Relaxed crystal structures

K2NiP2 (Cmcm), relaxed in r2SCAN:
{"group": "Cmcm", "cell": {"a": 5.646, "b": 16.477, "c": 5.391}, "sites": [["K", "4c", 0, 0.7175, 0.25], ["K", "4c", 0, 0.4302, 0.25], ["Ni", "4c", 0, 0.9896, 0.25], ["P", "8f", 0, 0.1096, 0.0399]]}

Rb2NiP2 (Pnma), relaxed in r2SCAN:
{"group": "Pnma", "cell": {"a": 13.74, "b": 5.924, "c": 7.026}, "sites": [["Rb", "4c", 0.8652, 0.25, 0.689], ["Rb", "4c", 0.1327, 0.25, 0.6156], ["Ni", "4a", 0, 0, 0], ["P", "4c", -0.0262, 0.25, 0.23], ["P", "4c", 0.1151, 0.25, 1.087]]}

Rb2NiP2 (Ibam), relaxed in r2SCAN:
{"group": "Ibam", "cell": {"a": 7.106, "b": 13.277, "c": 6.102}, "sites": [["Rb", "8j", 0.1558, 0.351, 0], ["Ni", "4a", 0, 0, 0.25], ["P", "8j", 0.1495, 0.0862, 0]]}

K2NiP2 (Pnma), relaxed in r2SCAN:
{"group": "Pnma", "cell": {"a": 12.359, "b": 5.586, "c": 7.063}, "sites": [["K", "4c", 0.8812, 0.25, 0.6644], ["K", "4c", 0.1592, 0.25, 0.6163], ["Ni", "4a", 0, 0, 0], ["P", "4c", 0.9834, 0.25, 0.2413], ["P", "4c", 0.1353, 0.25, 0.0824]]}
